Relaxed structures from a DFT study of CpH adsorbed on Ir(211)

They can include metastable forms and reference structures, such as a clean host or a free molecule. Learned potentials proposed many of the starting structures, and made any amorphous part.

A slab (C5H6Ir72), relaxed in rev-vdW-DF2 with the first 36 atoms held:
83
Lattice="10.5678 0 0 -2.1136 10.3543 0 0 0 25" pbc="T T F"
Ir 9.511 0.863 6
Ir 7.397 2.589 6
Ir 5.284 4.314 6
Ir 3.17 6.04 6
Ir 1.057 7.766 6
Ir -1.057 9.492 6
Ir 3.523 0 6.788
Ir 1.409 1.726 6.788
Ir -0.705 3.451 6.788
Ir 7.75 5.177 6.788
Ir 5.636 6.903 6.788
Ir 3.523 8.629 6.788
Ir 5.988 0.863 7.575
Ir 3.875 2.589 7.575
Ir 1.761 4.314 7.575
Ir -0.352 6.04 7.575
Ir 8.102 7.766 7.575
Ir 5.988 9.492 7.575
Ir 0 0 8.363
Ir 8.454 1.726 8.363
Ir 6.341 3.451 8.363
Ir 4.227 5.177 8.363
Ir 2.114 6.903 8.363
Ir 0 8.629 8.363
Ir 2.466 0.863 9.151
Ir 0.352 2.589 9.151
Ir 8.806 4.314 9.151
Ir 6.693 6.04 9.151
Ir 4.579 7.766 9.151
Ir 2.466 9.492 9.151
Ir 7.045 0 9.938
Ir 4.932 1.726 9.938
Ir 2.818 3.451 9.938
Ir 0.705 5.177 9.938
Ir -1.409 6.903 9.938
Ir 7.045 8.629 9.938
Ir 9.495 0.845 10.715
Ir 7.383 2.567 10.717
Ir 5.268 4.294 10.722
Ir 3.152 6.021 10.717
Ir 1.042 7.746 10.715
Ir -1.071 9.474 10.72
Ir 1.392 1.703 11.459
Ir 9.848 3.428 11.454
Ir 7.735 5.154 11.452
Ir 5.616 6.883 11.452
Ir 3.503 8.609 11.454
Ir 1.391 10.333 11.459
Ir 5.971 0.886 12.287
Ir 3.879 2.594 12.293
Ir 1.787 4.302 12.287
Ir -0.34 6.042 12.256
Ir 8.109 7.774 12.251
Ir 5.988 9.503 12.256
Ir 10.561 0 13.147
Ir 8.453 1.728 13.144
Ir 6.348 3.459 13.118
Ir 4.233 5.186 13.119
Ir 2.117 6.901 13.144
Ir 0.001 8.622 13.147
Ir 2.437 0.828 13.761
Ir 0.321 2.576 13.774
Ir 8.791 4.303 13.776
Ir 6.689 6.035 13.773
Ir 4.572 7.748 13.776
Ir 2.46 9.459 13.774
Ir 0.624 5.12 14.498
Ir 9.1 6.829 14.5
Ir 6.984 8.556 14.5
Ir 4.892 10.263 14.498
Ir 4.909 1.665 14.572
Ir 2.762 3.415 14.573
H 5.521 4.614 15.981
C 5.327 2.476 16.524
C 3.47 3.983 16.526
C 4.117 1.704 16.609
C 2.964 2.639 16.61
C 4.983 3.95 16.676
H 6.286 2.106 16.891
H 2.909 4.843 16.899
H 4.042 0.691 17.007
H 1.989 2.356 17.005
H 5.25 4.279 17.702

A slab (C5H6Ir72), relaxed in rev-vdW-DF2 with the first 36 atoms held:
83
Lattice="10.5678 0 0 -2.1136 10.3543 0 0 0 25" pbc="T T F"
Ir 9.511 0.863 6
Ir 7.397 2.589 6
Ir 5.284 4.314 6
Ir 3.17 6.04 6
Ir 1.057 7.766 6
Ir -1.057 9.492 6
Ir 3.523 0 6.788
Ir 1.409 1.726 6.788
Ir -0.705 3.451 6.788
Ir 7.75 5.177 6.788
Ir 5.636 6.903 6.788
Ir 3.523 8.629 6.788
Ir 5.988 0.863 7.575
Ir 3.875 2.589 7.575
Ir 1.761 4.314 7.575
Ir -0.352 6.04 7.575
Ir 8.102 7.766 7.575
Ir 5.988 9.492 7.575
Ir 0 0 8.363
Ir 8.454 1.726 8.363
Ir 6.341 3.451 8.363
Ir 4.227 5.177 8.363
Ir 2.114 6.903 8.363
Ir 0 8.629 8.363
Ir 2.466 0.863 9.151
Ir 0.352 2.589 9.151
Ir 8.806 4.314 9.151
Ir 6.693 6.04 9.151
Ir 4.579 7.766 9.151
Ir 2.466 9.492 9.151
Ir 7.045 0 9.938
Ir 4.932 1.726 9.938
Ir 2.818 3.451 9.938
Ir 0.705 5.177 9.938
Ir -1.409 6.903 9.938
Ir 7.045 8.629 9.938
Ir 9.497 0.843 10.717
Ir 7.384 2.571 10.718
Ir 5.267 4.297 10.717
Ir 3.155 6.018 10.719
Ir 1.04 7.745 10.72
Ir -1.075 9.472 10.719
Ir 1.387 1.706 11.455
Ir 9.847 3.43 11.458
Ir 7.732 5.156 11.458
Ir 5.621 6.877 11.455
Ir 3.507 8.606 11.451
Ir 1.39 10.334 11.451
Ir 5.996 0.872 12.25
Ir 3.872 2.602 12.257
Ir 1.745 4.334 12.287
Ir -0.349 6.044 12.291
Ir 8.124 7.754 12.287
Ir 6.002 9.491 12.257
Ir 8.455 1.723 13.149
Ir 6.338 3.452 13.149
Ir 4.219 5.179 13.146
Ir 2.119 6.914 13.121
Ir 0.01 8.636 13.121
Ir -2.111 10.347 13.146
Ir 2.459 0.843 13.776
Ir 0.346 2.553 13.776
Ir 8.78 4.282 13.76
Ir 6.659 6.026 13.776
Ir 4.561 7.755 13.776
Ir 2.46 9.484 13.771
Ir 4.872 1.652 14.5
Ir 2.781 3.354 14.498
Ir 6.957 8.573 14.498
Ir 4.871 10.281 14.5
Ir 0.675 5.12 14.566
Ir 9.109 6.862 14.566
C 0.768 6.243 16.434
C -0.378 7.179 16.434
H 8.735 4.228 16.582
H 1.794 6.58 16.596
H -0.253 8.251 16.596
C 0.272 4.915 16.683
C 8.988 6.427 16.683
H 0.894 4.136 17.128
C 9.367 5.001 17.052
H 8.101 6.88 17.128
H 9.262 4.873 18.15

A slab (C5H6Ir72), relaxed in rev-vdW-DF2 with the first 36 atoms held:
83
Lattice="10.5678 0 0 -2.1136 10.3543 0 0 0 25" pbc="T T F"
Ir 9.511 0.863 6
Ir 7.397 2.589 6
Ir 5.284 4.314 6
Ir 3.17 6.04 6
Ir 1.057 7.766 6
Ir -1.057 9.492 6
Ir 3.523 0 6.788
Ir 1.409 1.726 6.788
Ir -0.705 3.451 6.788
Ir 7.75 5.177 6.788
Ir 5.636 6.903 6.788
Ir 3.523 8.629 6.788
Ir 5.988 0.863 7.575
Ir 3.875 2.589 7.575
Ir 1.761 4.314 7.575
Ir -0.352 6.04 7.575
Ir 8.102 7.766 7.575
Ir 5.988 9.492 7.575
Ir 0 0 8.363
Ir 8.454 1.726 8.363
Ir 6.341 3.451 8.363
Ir 4.227 5.177 8.363
Ir 2.114 6.903 8.363
Ir 0 8.629 8.363
Ir 2.466 0.863 9.151
Ir 0.352 2.589 9.151
Ir 8.806 4.314 9.151
Ir 6.693 6.04 9.151
Ir 4.579 7.766 9.151
Ir 2.466 9.492 9.151
Ir 7.045 0 9.938
Ir 4.932 1.726 9.938
Ir 2.818 3.451 9.938
Ir 0.705 5.177 9.938
Ir -1.409 6.903 9.938
Ir 7.045 8.629 9.938
Ir 9.5 0.85 10.72
Ir 7.384 2.572 10.72
Ir 5.269 4.293 10.718
Ir 3.156 6.022 10.722
Ir 1.04 7.748 10.72
Ir -1.071 9.475 10.723
Ir 1.381 1.713 11.481
Ir 9.855 3.424 11.475
Ir 7.737 5.152 11.452
Ir 5.616 6.878 11.454
Ir 3.506 8.607 11.451
Ir 1.386 10.338 11.454
Ir 5.988 0.874 12.258
Ir 3.855 2.613 12.285
Ir 1.766 4.311 12.276
Ir -0.329 6.027 12.274
Ir 8.111 7.768 12.253
Ir 5.998 9.499 12.254
Ir 10.564 0 13.14
Ir 8.453 1.724 13.138
Ir 6.331 3.456 13.143
Ir 4.222 5.19 13.135
Ir 2.121 6.896 13.133
Ir 0.004 8.618 13.149
Ir 2.473 0.821 13.763
Ir 8.758 4.316 13.76
Ir 6.677 6.029 13.777
Ir 4.575 7.759 13.774
Ir 2.457 9.467 13.774
Ir 0.329 2.563 13.886
Ir 4.909 1.623 14.495
Ir 0.62 5.135 14.545
Ir 9.077 6.851 14.496
Ir 6.989 8.554 14.501
Ir 4.874 10.279 14.501
Ir 2.845 3.372 14.565
C 0.144 2.615 16.04
H 1.551 0.904 16.295
H 9.714 2.236 16.293
C 0.378 4.083 16.349
C 1.83 4.228 16.542
C 2.447 2.912 16.593
C 1.317 1.896 16.717
H 2.299 5.126 16.944
H -0.319 4.623 17
H 3.365 2.776 17.173
H 1.079 1.749 17.793
